Relaxed surfaces of Li3Te3Cs3Rb (P4/nmm)

Miller indices refer to the conventional cell with roughly a = 5.0 Å, c = 30.6 Å. A slab's termination, or an adsorbate's site, needn't be the most stable one. Unless it was free, the lattice is the bulk crystal's, which may come from another functional.

A (001) slab (6 Cs, 6 Li, 2 Rb and 6 Te atoms), relaxed in r2SCAN+rVV10 with the first 13 atoms held:
20
Lattice="5.0439 0 0 0 5.0439 0 0 0 44.4183" pbc="T T F"
Cs 1.261 1.261 13.742
Cs 3.783 3.783 16.33
Te 1.261 1.261 17.703
Li 3.783 1.261 19.134
Li 1.261 3.783 19.134
Te 3.783 3.783 20.565
Cs 1.261 1.261 21.938
Cs 3.783 3.783 24.527
Te 1.261 1.261 25.899
Li 3.783 1.261 27.334
Li 1.261 3.783 27.334
Te 3.783 3.783 28.78
Cs 1.261 1.261 30.079
Cs 3.783 3.783 8.169
Te 1.261 1.261 9.502
Li 3.783 1.261 10.94
Li 1.261 3.783 10.94
Te 3.783 3.783 12.368
Rb 3.783 3.783 32.888
Rb 1.261 1.261 36.416

A (113) slab (24 Cs, 24 Li, 8 Rb and 24 Te atoms), relaxed in r2SCAN+rVV10 with the first 34 atoms held:
80
Lattice="7.1331 0 0 3.5665 32.633 0 0 0 30.5224" pbc="T T F"
Cs 7.133 24.615 12.692
Li 5.35 30.294 12.775
Li 8.916 30.294 12.775
Cs 3.567 3.34 12.858
Te 7.133 4.637 13.308
Rb 3.567 15.564 13.326
Li 5.35 21.379 13.456
Li 8.916 21.379 13.456
Cs 3.567 27.06 13.54
Te 7.133 28.358 13.99
Cs 7.133 18.201 14.241
Te 3.567 7.358 14.253
Cs 7.133 8.585 14.679
Te 3.567 19.428 14.666
Te 3.567 31.061 14.929
Cs 7.133 32.359 15.379
Li 1.783 5.407 15.463
Li 5.35 5.407 15.463
Rb 3.567 11.222 15.594
Te 7.133 22.149 15.611
Cs 3.567 23.446 16.061
Li 5.35 29.125 16.144
Li 8.916 29.125 16.144
Cs 7.133 2.171 16.228
Te 3.567 3.468 16.678
Rb 7.133 14.395 16.695
Li 5.35 20.209 16.825
Li 8.916 20.209 16.825
Cs 7.133 25.891 16.91
Te 3.567 27.188 17.36
Te 7.133 6.189 17.622
Cs 3.567 17.031 17.61
Cs 3.567 7.416 18.048
Te 7.133 18.258 18.036
Cs 3.626 2.027 8.296
Te 7.176 0.85 8.525
Cs 3.571 25.762 8.85
Te 7.136 24.542 9.026
Li 5.381 7.502 9.315
Cs 7.29 4.535 9.378
Rb 7.139 16.94 9.703
Li 5.042 31.59 9.766
Li 9.274 31.598 9.759
Te 3.654 5.7 9.966
Cs 7.143 28.249 10.052
Li 5.675 22.666 10.29
Li 8.596 22.666 10.291
Te 3.577 29.422 10.665
Cs 3.569 19.44 10.808
Te 7.023 8.617 10.959
Cs 3.386 9.738 11.167
Te 7.135 20.545 11.306
Te 7.15 32.185 11.487
Rb 7.021 12.425 11.841
Li 1.777 6.574 12.074
Te 3.568 23.254 12.07
Cs 7.139 1.046 12.229
Li 5.341 6.556 12.158
Te 7.147 29.948 18.27
Li 5.342 4.232 18.806
Li 1.772 4.261 18.756
Cs 3.6 31.145 18.837
Te 3.567 21.086 18.946
Li 5.653 27.827 19.227
Li 8.626 27.827 19.23
Rb 7.106 10.25 19.292
Cs 7.134 22.301 19.514
Cs 3.715 0.996 19.708
Li 2.074 18.964 19.898
Li 5.059 18.964 19.899
Te 7.21 2.218 19.955
Rb 3.563 13.432 20.468
Te 7.136 26.001 20.56
Cs 3.569 24.759 20.736
Te 3.455 5.067 20.982
Te 3.566 17.156 21.264
Cs 6.942 6.106 21.464
Li 1.77 3.23 21.615
Cs 7.133 16.127 21.616
Rb 3.413 8.606 22.578

A (101) slab (18 Cs, 18 Li, 6 Rb and 18 Te atoms), relaxed in r2SCAN+rVV10 with the first 30 atoms held:
60
Lattice="5.0439 0 0 0 31.2389 0 0 0 32.3583" pbc="T T F"
Li 1.261 29.814 12.446
Cs 3.783 1.342 12.899
Cs 1.261 18.606 13.168
Te 3.783 5.251 13.538
Li 3.783 21.315 13.611
Li 1.261 6.667 13.77
Te 1.261 22.73 13.842
Cs 3.783 9.375 14.213
Cs 1.261 26.639 14.482
Li 3.783 29.407 14.935
Rb 3.783 15.445 15.206
Te 1.261 30.819 15.166
Cs 1.261 3.489 15.805
Te 3.783 19.48 15.866
Li 1.261 20.908 16.1
Li 3.783 6.259 16.259
Te 1.261 7.687 16.492
Cs 3.783 23.678 16.553
Rb 1.261 11.722 17.152
Te 3.783 27.587 17.193
Li 1.261 28.999 17.424
Cs 3.783 0.528 17.876
Cs 1.261 17.792 18.145
Te 3.783 4.437 18.516
Li 3.783 20.5 18.589
Li 1.261 5.852 18.747
Te 1.261 21.916 18.82
Cs 3.783 8.561 19.191
Cs 1.261 25.825 19.46
Li 3.783 28.592 19.912
Cs 1.261 20.015 7.964
Te 1.261 23.727 9.061
Li 3.783 22.662 9.186
Cs 1.261 27.628 9.312
Rb 3.783 16.332 9.881
Te 1.261 0.363 10.238
Li 3.783 30.561 10.333
Cs 1.261 4.372 10.684
Te 3.783 20.351 10.814
Rb 1.261 11.997 11.213
Li 1.261 21.825 11.16
Te 1.261 8.319 11.48
Li 3.783 7.325 11.626
Cs 3.783 24.651 11.787
Te 3.783 28.402 12.167
Te 1.261 30.004 20.192
Cs 1.261 2.516 20.571
Li 1.261 19.842 20.732
Te 3.783 18.848 20.878
Rb 3.783 15.17 21.145
Li 3.783 5.342 21.198
Te 1.261 6.816 21.544
Cs 3.783 22.795 21.674
Li 1.261 27.845 22.026
Te 3.783 26.804 22.12
Rb 1.261 10.835 22.477
Cs 3.783 30.778 23.047
Li 1.261 4.505 23.172
Te 3.783 3.44 23.298
Cs 3.783 7.152 24.394

A (101) slab (30 Cs, 30 Li, 10 Rb and 30 Te atoms), relaxed in r2SCAN+rVV10 with the first 30 atoms held:
100
Lattice="5.0439 0 0 0 31.2389 0 0 0 42.3137" pbc="T T F"
Li 1.261 28.999 17.424
Cs 3.783 0.528 17.876
Cs 1.261 17.792 18.145
Te 3.783 4.437 18.516
Li 3.783 20.5 18.589
Li 1.261 5.852 18.747
Te 1.261 21.916 18.82
Cs 3.783 8.561 19.191
Cs 1.261 25.825 19.46
Li 3.783 28.592 19.912
Te 1.261 30.004 20.143
Rb 3.783 14.63 20.184
Cs 1.261 2.675 20.783
Te 3.783 18.666 20.844
Li 1.261 20.093 21.077
Li 3.783 5.445 21.236
Te 1.261 6.872 21.47
Cs 3.783 22.863 21.531
Rb 1.261 10.908 22.13
Te 3.783 26.773 22.17
Li 1.261 28.185 22.401
Cs 3.783 30.952 22.854
Cs 1.261 16.977 23.123
Te 3.783 3.622 23.494
Li 3.783 19.686 23.566
Li 1.261 5.038 23.725
Te 1.261 21.101 23.798
Cs 3.783 7.747 24.168
Cs 1.261 25.01 24.437
Li 3.783 27.778 24.89
Cs 1.261 20.292 7.936
Li 3.783 22.874 9.248
Te 1.261 23.937 9.152
Cs 1.261 27.829 9.348
Rb 3.783 16.534 9.651
Te 1.261 0.591 10.362
Li 3.783 30.784 10.445
Cs 1.261 4.51 10.65
Te 3.783 20.507 10.784
Rb 1.261 12.099 11.032
Li 1.261 21.979 11.213
Te 1.261 8.5 11.569
Li 3.783 7.472 11.721
Cs 3.783 24.771 11.913
Te 3.783 28.545 12.173
Li 1.261 29.99 12.477
Cs 1.261 18.678 13.036
Cs 3.783 1.523 13.107
Te 3.783 5.301 13.49
Li 3.783 21.378 13.644
Li 1.261 6.766 13.778
Te 1.261 22.774 13.939
Cs 3.783 9.65 14.296
Cs 1.261 26.751 14.469
Rb 3.783 15.185 14.753
Li 3.783 29.466 14.945
Te 1.261 30.835 15.226
Cs 1.261 3.557 15.798
Te 3.783 19.463 15.816
Li 1.261 20.885 16.097
Li 3.783 6.325 16.234
Te 1.261 7.729 16.492
Cs 3.783 23.693 16.612
Rb 1.261 11.794 17.238
Te 3.783 27.594 17.18
Rb 3.783 13.744 25.076
Te 1.261 29.183 25.134
Cs 1.261 1.845 25.702
Te 3.783 17.809 25.821
Li 1.261 19.213 26.08
Li 3.783 4.653 26.217
Te 1.261 6.075 26.498
Cs 3.783 21.982 26.516
Te 3.783 25.942 27.088
Li 1.261 27.311 27.369
Rb 1.261 10.353 27.56
Cs 3.783 30.027 27.845
Cs 1.261 15.888 28.018
Te 3.783 2.764 28.375
Li 3.783 18.772 28.536
Li 1.261 4.16 28.669
Te 1.261 20.238 28.824
Cs 1.261 24.015 29.207
Cs 3.783 6.86 29.278
Li 3.783 26.788 29.837
Te 1.261 28.232 30.141
Cs 1.261 0.767 30.401
Li 1.261 18.066 30.593
Te 3.783 17.038 30.745
Li 3.783 3.559 31.101
Rb 3.783 13.439 31.281
Te 1.261 5.031 31.53
Cs 3.783 21.028 31.663
Li 1.261 25.993 31.869
Te 3.783 24.947 31.951
Rb 1.261 9.005 32.663
Cs 3.783 28.948 32.966
Li 1.261 2.664 33.065
Te 3.783 1.602 33.162
Cs 3.783 5.246 34.378

A (100) slab (18 Cs, 18 Li, 6 Rb and 18 Te atoms), relaxed in r2SCAN+rVV10:
60
Lattice="5.0439 0 0 0 30.8291 0 0 0 28.9896" pbc="T T F"
Rb 1.261 17.773 7.143
Cs 1.261 10.246 7.825
Cs 1.261 2.467 7.979
Cs 1.261 25.208 8.046
Te 1.261 21.17 8.286
Te 1.261 6.363 8.385
Te 1.261 29.13 8.372
Li 3.783 7.401 8.626
Li 3.783 22.137 8.612
Li 3.783 30.162 8.603
Rb 3.783 14.163 10.008
Te 3.783 9.482 10.527
Te 3.783 1.298 10.637
Li 1.261 7.972 10.723
Te 3.783 23.954 10.719
Li 1.261 30.635 10.732
Cs 3.783 19.556 10.787
Li 1.261 22.46 10.788
Cs 3.783 27.774 10.929
Cs 3.783 5.112 10.984
Cs 1.261 11.024 12.96
Cs 1.261 2.736 13.152
Li 3.783 8.229 13.209
Cs 1.261 25.355 13.204
Li 3.783 30.776 13.224
Te 1.261 6.786 13.312
Rb 1.261 17.045 13.347
Te 1.261 21.013 13.332
Li 3.783 22.461 13.269
Te 1.261 29.356 13.327
Rb 3.783 13.784 15.643
Te 3.783 1.473 15.663
Li 1.261 8.368 15.72
Te 3.783 9.816 15.658
Te 3.783 24.043 15.677
Li 1.261 0.053 15.765
Cs 3.783 5.474 15.786
Li 1.261 22.6 15.78
Cs 3.783 28.093 15.837
Cs 3.783 19.805 16.03
Cs 1.261 25.717 18.005
Cs 1.261 3.055 18.061
Li 3.783 8.369 18.202
Cs 1.261 11.273 18.202
Li 3.783 0.194 18.258
Te 1.261 6.875 18.271
Li 3.783 22.857 18.267
Te 1.261 29.531 18.352
Te 1.261 21.347 18.462
Rb 1.261 16.666 18.982
Li 1.261 0.667 20.387
Li 1.261 8.692 20.378
Li 1.261 23.428 20.363
Te 3.783 1.699 20.617
Te 3.783 24.466 20.605
Te 3.783 9.659 20.704
Cs 3.783 5.621 20.943
Cs 3.783 28.362 21.011
Cs 3.783 20.583 21.164
Rb 3.783 13.056 21.846

A (201) slab (30 Cs, 30 Li, 10 Rb and 30 Te atoms), relaxed in r2SCAN+rVV10 with the first 34 atoms held:
100
Lattice="5.0439 0 0 0 61.8641 0 0 0 28.6738" pbc="T T F"
Cs 1.261 35.587 12.263
Te 3.783 6.023 12.375
Li 1.261 7.452 12.492
Li 3.783 38.384 12.492
Te 1.261 39.826 12.61
Cs 3.783 10.188 12.716
Rb 1.261 43.902 12.943
Rb 3.783 16.317 13.217
Cs 1.261 50.031 13.445
Te 3.783 20.393 13.55
Li 1.261 21.835 13.668
Li 3.783 52.767 13.668
Te 1.261 54.196 13.785
Cs 3.783 24.632 13.897
Cs 1.261 58.144 14.108
Te 3.783 28.58 14.22
Li 1.261 30.007 14.337
Li 3.783 60.939 14.337
Te 1.261 0.501 14.454
Cs 3.783 32.802 14.566
Cs 1.261 4.449 14.777
Te 3.783 36.749 14.888
Li 3.783 7.247 15.005
Li 1.261 38.179 15.005
Te 1.261 8.688 15.123
Cs 3.783 40.915 15.229
Rb 1.261 12.764 15.457
Rb 3.783 47.044 15.731
Cs 1.261 18.893 15.958
Te 3.783 51.12 16.064
Li 3.783 21.629 16.182
Li 1.261 52.561 16.182
Te 1.261 23.059 16.299
Cs 3.783 55.359 16.411
Rb 3.783 17.521 7.376
Cs 1.261 51.039 8.167
Te 3.783 20.947 8.589
Cs 3.783 25.021 8.691
Te 1.261 54.828 8.95
Cs 1.261 58.768 8.899
Li 1.261 21.889 8.994
Li 3.783 53.771 9.168
Te 3.783 28.974 9.3
Cs 3.783 33.134 9.349
Rb 1.261 12.691 9.47
Te 1.261 1.006 9.553
Cs 1.261 4.95 9.57
Li 1.261 29.97 9.663
Li 3.783 61.829 9.736
Te 3.783 37.165 9.912
Cs 3.783 41.06 9.958
Te 1.261 8.965 10.085
Rb 3.783 47.342 10.231
Li 3.783 7.964 10.302
Li 1.261 38.15 10.303
Cs 1.261 19.129 10.934
Te 3.783 51.575 10.957
Li 3.783 22.035 11.169
Li 1.261 53.089 11.192
Te 1.261 23.54 11.257
Cs 3.783 55.966 11.594
Cs 1.261 27.319 11.678
Te 3.783 59.751 11.66
Li 3.783 30.187 11.821
Li 1.261 61.228 11.826
Te 1.261 31.716 11.903
Cs 3.783 2.205 12.187
Cs 1.261 26.877 16.486
Li 3.783 29.718 16.848
Te 3.783 59.23 16.771
Li 1.261 60.758 16.852
Cs 3.783 1.762 16.995
Te 1.261 31.194 17.013
Cs 1.261 34.98 17.08
Te 3.783 5.542 17.417
Li 1.261 7.046 17.505
Li 3.783 37.857 17.481
Cs 3.783 9.952 17.74
Te 1.261 39.37 17.717
Li 1.261 21.117 18.371
Rb 1.261 43.603 18.443
Li 3.783 52.795 18.37
Te 3.783 20.117 18.589
Cs 1.261 49.886 18.716
Te 1.261 53.78 18.761
Li 1.261 29.117 18.938
Li 3.783 60.976 19.011
Cs 3.783 24.132 19.103
Te 3.783 28.075 19.121
Rb 3.783 16.391 19.204
Cs 1.261 57.811 19.324
Te 1.261 0.108 19.373
Li 1.261 37.175 19.506
Li 3.783 7.192 19.68
Te 3.783 36.118 19.724
Cs 3.783 32.178 19.775
Cs 1.261 4.061 19.982
Te 1.261 8.135 20.085
Cs 3.783 39.907 20.507
Rb 1.261 11.561 21.298

A (201) slab (30 Cs, 30 Li, 10 Rb and 30 Te atoms), relaxed in r2SCAN+rVV10 with the first 46 atoms held:
100
Lattice="5.0439 0 0 0 61.8641 0 0 0 30.7323" pbc="T T F"
Te 1.261 9.1 12.382
Cs 3.783 41.326 12.488
Rb 1.261 13.175 12.716
Rb 3.783 47.455 12.99
Cs 1.261 19.305 13.217
Te 3.783 51.531 13.323
Li 3.783 22.04 13.441
Li 1.261 52.972 13.441
Te 1.261 23.47 13.558
Cs 3.783 55.77 13.67
Cs 1.261 27.418 13.881
Te 3.783 59.718 13.993
Li 3.783 30.212 14.109
Li 1.261 61.144 14.109
Te 1.261 31.639 14.226
Cs 3.783 2.075 14.338
Cs 1.261 35.587 14.549
Te 3.783 6.023 14.661
Li 1.261 7.452 14.778
Li 3.783 38.384 14.778
Te 1.261 39.826 14.896
Cs 3.783 10.188 15.002
Rb 1.261 43.902 15.229
Rb 3.783 16.317 15.503
Cs 1.261 50.031 15.731
Te 3.783 20.393 15.836
Li 1.261 21.835 15.954
Li 3.783 52.767 15.954
Te 1.261 54.196 16.071
Cs 3.783 24.632 16.183
Cs 1.261 58.144 16.394
Te 3.783 28.58 16.506
Li 1.261 30.007 16.623
Li 3.783 60.939 16.623
Te 1.261 0.501 16.74
Cs 3.783 32.802 16.852
Cs 1.261 4.449 17.063
Te 3.783 36.749 17.174
Li 3.783 7.247 17.291
Li 1.261 38.179 17.291
Te 1.261 8.688 17.409
Cs 3.783 40.915 17.515
Rb 1.261 12.764 17.743
Rb 3.783 47.044 18.017
Cs 1.261 18.893 18.244
Te 3.783 51.12 18.35
Cs 1.261 20.365 7.898
Te 1.261 24.13 8.723
Cs 1.261 28.058 8.66
Li 3.783 23.077 8.934
Te 1.261 32.123 9.311
Cs 1.261 36.062 9.314
Li 3.783 31.092 9.5
Rb 1.261 43.746 9.492
Te 1.261 40.064 9.85
Rb 3.783 16.908 10.091
Li 3.783 39.07 10.074
Cs 1.261 50.773 10.501
Te 3.783 20.884 10.717
Li 1.261 22.376 10.956
Te 1.261 54.599 11.1
Cs 1.261 58.677 11.229
Li 3.783 53.56 11.327
Cs 3.783 25.25 11.371
Te 3.783 29.025 11.432
Li 1.261 30.493 11.591
Te 1.261 0.874 11.768
Cs 1.261 4.984 11.882
Cs 3.783 33.326 11.951
Li 3.783 61.702 11.962
Te 3.783 37.111 12.106
Li 1.261 38.568 12.237
Li 3.783 8.049 12.563
Li 1.261 52.17 18.17
Li 3.783 21.651 18.495
Te 1.261 23.108 18.626
Cs 1.261 26.893 18.782
Li 1.261 60.381 18.77
Cs 3.783 55.235 18.85
Te 3.783 59.345 18.964
Li 3.783 29.726 19.142
Te 1.261 31.194 19.3
Li 1.261 6.659 19.406
Cs 1.261 34.969 19.362
Cs 3.783 1.542 19.503
Te 3.783 5.62 19.632
Li 3.783 37.844 19.776
Te 1.261 39.335 20.016
Cs 3.783 9.446 20.231
Rb 1.261 43.311 20.641
Li 1.261 21.149 20.658
Te 3.783 20.155 20.883
Rb 3.783 16.473 21.24
Li 1.261 29.127 21.232
Cs 3.783 24.157 21.418
Te 3.783 28.096 21.422
Li 1.261 37.142 21.798
Te 3.783 36.089 22.01
Cs 3.783 32.161 22.072
Cs 3.783 39.855 22.834

A (112) slab (18 Cs, 18 Li, 6 Rb and 18 Te atoms), relaxed in r2SCAN+rVV10 with the first 24 atoms held:
60
Lattice="7.1331 0 0 0 31.6435 0 0 0 26.8043" pbc="T T F"
Te 0 5.385 11.452
Li 1.783 30.036 11.665
Li 5.35 30.036 11.665
Te 0 23.043 11.877
Te 3.567 8.192 12.102
Cs 3.567 24.38 12.187
Cs 0 9.457 12.394
Cs 0 26.902 12.77
Rb 3.567 12.176 13.024
Te 3.567 28.239 13.08
Li 1.783 21.243 13.291
Li 5.35 21.243 13.291
Li 1.783 6.38 13.513
Li 5.35 6.38 13.513
Te 0 31.028 13.725
Rb 0 15.448 13.781
Cs 3.567 0.722 14.034
Cs 3.567 18.167 14.41
Cs 0 3.244 14.618
Te 0 19.432 14.703
Te 3.567 4.581 14.927
Li 1.783 29.232 15.14
Li 5.35 29.232 15.14
Te 3.567 22.239 15.352
Cs 3.565 9.989 8.266
Cs 0.055 25.132 8.305
Te 3.602 23.89 8.566
Te 7.131 9.042 8.757
Li 1.824 30.664 8.776
Rb 0 12.798 9.249
Cs 3.729 27.68 9.222
Te 0.095 28.941 9.607
Rb 3.569 16.297 9.944
Li 2.104 22.213 10.069
Li 5.062 22.207 10.078
Te 3.481 0.277 10.305
Li 1.495 7.374 10.294
Li 5.635 7.37 10.294
Cs 6.986 1.515 10.443
Cs 0.004 19.014 10.825
Cs 3.54 4.088 11.027
Te 3.57 20.191 11.252
Te 7.13 7.433 15.552
Cs 0.027 23.535 15.777
Cs 3.563 8.61 15.979
Cs 3.714 26.109 16.362
Li 2.072 20.249 16.51
Li 5.064 20.253 16.51
Te 0.085 27.346 16.499
Li 1.463 5.411 16.735
Li 5.638 5.416 16.726
Rb 7.131 11.327 16.86
Te 3.472 30.326 17.197
Rb 3.567 14.825 17.555
Cs 6.97 31.587 17.582
Te 3.568 18.582 18.048
Li 1.743 28.603 18.028
Te 7.098 3.733 18.238
Cs 3.512 2.492 18.499
Cs 0.001 17.635 18.538

A (113) slab (24 Cs, 24 Li, 8 Rb and 24 Te atoms), relaxed in r2SCAN+rVV10 with the first 34 atoms held:
80
Lattice="7.1331 0 0 3.5665 32.633 0 0 0 30.5224" pbc="T T F"
Cs 7.133 24.615 12.692
Li 5.35 30.294 12.775
Li 8.916 30.294 12.775
Cs 3.567 3.34 12.858
Te 7.133 4.637 13.308
Rb 3.567 15.564 13.326
Li 5.35 21.379 13.456
Li 8.916 21.379 13.456
Cs 3.567 27.06 13.54
Te 7.133 28.358 13.99
Cs 7.133 18.201 14.241
Te 3.567 7.358 14.253
Cs 7.133 8.585 14.679
Te 3.567 19.428 14.666
Te 3.567 31.061 14.929
Cs 7.133 32.359 15.379
Li 1.783 5.407 15.463
Li 5.35 5.407 15.463
Rb 3.567 11.222 15.594
Te 7.133 22.149 15.611
Cs 3.567 23.446 16.061
Li 5.35 29.125 16.144
Li 8.916 29.125 16.144
Cs 7.133 2.171 16.228
Te 3.567 3.468 16.678
Rb 7.133 14.395 16.695
Li 5.35 20.209 16.825
Li 8.916 20.209 16.825
Cs 7.133 25.891 16.91
Te 3.567 27.188 17.36
Te 7.133 6.189 17.622
Cs 3.567 17.031 17.61
Cs 3.567 7.416 18.048
Te 7.133 18.258 18.036
Cs 3.567 1.906 8.203
Te 7.133 0.812 8.492
Cs 3.567 25.761 8.851
Te 7.133 24.527 9.015
Li 1.901 7.703 9.198
Li 5.232 7.703 9.198
Cs 7.133 4.391 9.449
Rb 7.133 17.056 9.634
Li 5.015 31.564 9.756
Li 9.252 31.564 9.756
Te 3.567 5.757 9.902
Cs 7.133 28.23 10.077
Li 5.672 22.662 10.285
Li 8.594 22.662 10.285
Te 3.567 29.408 10.647
Te 7.133 8.561 10.839
Cs 3.567 19.44 10.83
Te 7.133 20.536 11.299
Te 7.133 32.196 11.44
Cs 3.567 10.028 11.468
Rb 7.133 12.664 11.647
Te 3.567 23.237 12.062
Li 1.786 6.544 12.185
Li 5.348 6.544 12.185
Cs 7.133 1.007 12.255
Te 7.133 29.948 18.248
Li 1.761 4.245 18.872
Li 5.372 4.245 18.872
Cs 3.567 31.216 18.86
Te 3.567 21.056 18.953
Li 5.654 27.863 19.217
Li 8.612 27.863 19.217
Rb 7.133 9.479 19.461
Cs 7.133 22.319 19.524
Te 7.133 2.174 19.804
Li 2.078 18.938 19.905
Li 5.055 18.938 19.905
Cs 3.567 1.323 20.288
Rb 3.567 13.261 20.437
Te 7.133 26.001 20.551
Cs 3.567 24.812 20.713
Te 3.567 5.207 20.963
Te 3.567 17.077 21.242
Cs 7.133 16.071 21.591
Cs 7.133 4.883 22.16
Rb 3.567 8.323 22.581

A (110) slab (18 Cs, 18 Li, 6 Rb and 18 Te atoms), relaxed in r2SCAN+rVV10 with the first 26 atoms held:
60
Lattice="7.1331 0 0 0 30.8291 0 0 0 27.0796" pbc="T T F"
Li 1.783 0 11.757
Li 5.35 0 11.757
Li 1.783 8.199 11.757
Li 5.35 8.199 11.757
Li 1.783 22.63 11.757
Li 5.35 22.63 11.757
Te 0 1.431 13.54
Cs 3.567 2.804 13.54
Cs 0 5.392 13.54
Te 3.567 6.765 13.54
Te 0 9.646 13.54
Cs 3.567 10.944 13.54
Rb 0 13.735 13.54
Rb 3.567 17.094 13.54
Cs 0 19.885 13.54
Te 3.567 21.183 13.54
Te 0 24.064 13.54
Cs 3.567 25.437 13.54
Cs 0 28.025 13.54
Te 3.567 29.398 13.54
Li 1.783 0 15.323
Li 5.35 0 15.323
Li 1.783 8.199 15.323
Li 5.35 8.199 15.323
Li 1.783 22.63 15.323
Li 5.35 22.63 15.323
Li 1.762 8.205 8.774
Li 5.378 22.634 8.773
Li 1.828 30.82 8.793
Rb 3.399 13.663 9.55
Rb 6.978 17.166 9.554
Cs 7.032 2.788 9.888
Cs 3.677 5.413 9.882
Cs 6.927 10.913 9.88
Cs 3.385 19.924 9.871
Cs 0.197 25.421 9.876
Cs 3.772 28.036 9.888
Te 3.519 1.51 10.001
Te 0.058 6.699 9.999
Te 3.439 9.747 9.984
Te 7.033 21.08 9.989
Te 3.673 24.135 9.996
Te 0.119 29.317 9.994
Te 3.519 1.51 17.079
Te 0.058 6.699 17.081
Te 3.439 9.747 17.096
Te 7.033 21.08 17.091
Te 3.673 24.135 17.083
Te 0.119 29.317 17.086
Cs 7.032 2.788 17.192
Cs 3.677 5.413 17.198
Cs 6.927 10.913 17.2
Cs 3.385 19.924 17.209
Cs 0.197 25.421 17.204
Cs 3.772 28.036 17.192
Rb 3.399 13.663 17.53
Rb 6.978 17.166 17.526
Li 1.762 8.205 18.305
Li 5.378 22.634 18.307
Li 1.828 30.82 18.287

A (112) slab (18 Cs, 18 Li, 6 Rb and 18 Te atoms), relaxed in r2SCAN+rVV10 with the first 24 atoms held:
60
Lattice="7.1331 0 0 0 31.6435 0 0 0 26.5824" pbc="T T F"
Li 1.783 21.243 11.443
Li 5.35 21.243 11.443
Li 1.783 6.38 11.665
Li 5.35 6.38 11.665
Rb 0 15.448 11.932
Te 0 31.028 11.876
Cs 3.567 0.722 12.186
Cs 3.567 18.167 12.562
Cs 0 3.244 12.769
Te 0 19.432 12.854
Te 3.567 4.581 13.079
Li 1.783 29.232 13.291
Li 5.35 29.232 13.291
Te 3.567 22.239 13.504
Te 0 7.388 13.728
Cs 0 23.576 13.813
Cs 3.567 8.653 14.021
Cs 3.567 26.098 14.396
Rb 0 11.372 14.65
Te 0 27.435 14.706
Li 1.783 20.439 14.918
Li 5.35 20.439 14.918
Li 1.783 5.576 15.14
Li 5.35 5.576 15.14
Cs 0 1.25 8.258
Rb 3.567 16.792 8.299
Cs 0 20.189 8.29
Te 3.567 0.124 8.534
Li 1.75 7.115 8.588
Li 5.383 7.115 8.588
Cs 3.567 3.78 9.345
Te 0 5.357 9.441
Te 3.567 20.092 9.466
Cs 3.567 24.009 9.664
Te 3.567 8.262 10.1
Li 2.087 30.128 10.134
Li 5.046 30.128 10.134
Te 0 23.185 10.28
Rb 3.567 12.379 10.619
Cs 0 9.672 10.691
Cs 0 26.873 10.797
Te 3.567 28.148 11.288
Te 3.567 30.315 15.294
Cs 0 31.59 15.785
Cs 0 17.148 15.892
Rb 3.567 14.441 15.964
Te 0 3.635 16.302
Li 2.087 28.335 16.449
Li 5.046 28.335 16.449
Te 3.567 18.558 16.482
Cs 3.567 2.81 16.919
Te 3.567 6.728 17.116
Te 0 21.462 17.142
Cs 3.567 23.039 17.237
Li 1.75 19.705 17.995
Li 5.383 19.705 17.995
Te 3.567 26.696 18.048
Cs 0 6.631 18.293
Rb 3.567 10.028 18.283
Cs 0 25.569 18.325

A (103) slab (18 Cs, 18 Li, 6 Rb and 18 Te atoms), relaxed in r2SCAN+rVV10 with the first 24 atoms held:
60
Lattice="5.0439 0 0 0 34.3423 0 0 0 29.7565" pbc="T T F"
Li 1.261 20.87 12.397
Cs 1.261 26.825 12.511
Cs 3.783 32.97 12.718
Li 3.783 4.583 12.831
Te 1.261 5.881 13.468
Cs 1.261 17.295 13.452
Cs 3.783 23.39 13.634
Li 3.783 29.342 13.746
Te 1.261 30.627 14.377
Te 3.783 2.184 14.463
Rb 3.783 13.678 14.486
Li 3.783 19.759 14.661
Li 1.261 3.471 15.095
Rb 1.261 9.552 15.27
Te 1.261 21.047 15.293
Te 3.783 26.946 15.38
Li 1.261 28.231 16.01
Cs 1.261 34.183 16.122
Cs 3.783 5.935 16.304
Te 3.783 17.349 16.288
Li 1.261 18.648 16.925
Cs 1.261 24.602 17.039
Cs 3.783 30.748 17.246
Li 3.783 2.36 17.359
Rb 1.261 10.695 7.501
Cs 3.783 0.834 8.134
Li 3.783 6.311 8.456
Te 1.261 7.521 8.685
Cs 1.261 19.352 8.932
Cs 3.783 25.774 8.998
Li 3.783 31.403 9.52
Rb 3.783 14.486 9.608
Te 1.261 32.774 9.709
Te 3.783 4.028 10.037
Li 1.261 5.319 10.335
Li 3.783 22.086 10.508
Te 1.261 23.298 10.53
Te 3.783 29.049 10.866
Li 1.261 30.332 11.288
Cs 3.783 8.139 11.475
Cs 1.261 1.886 11.671
Te 3.783 19.672 11.723
Te 1.261 3.558 18.034
Cs 3.783 21.344 18.086
Cs 1.261 15.092 18.281
Li 3.783 27.241 18.469
Te 1.261 28.524 18.89
Li 1.261 1.145 19.248
Te 3.783 34.275 19.227
Li 3.783 17.912 19.421
Te 1.261 19.202 19.719
Te 3.783 24.799 20.047
Rb 1.261 8.745 20.149
Li 1.261 26.17 20.237
Cs 3.783 3.878 20.824
Cs 1.261 31.799 20.759
Te 3.783 15.71 21.071
Li 1.261 16.919 21.301
Cs 1.261 22.397 21.622
Rb 3.783 12.536 22.255
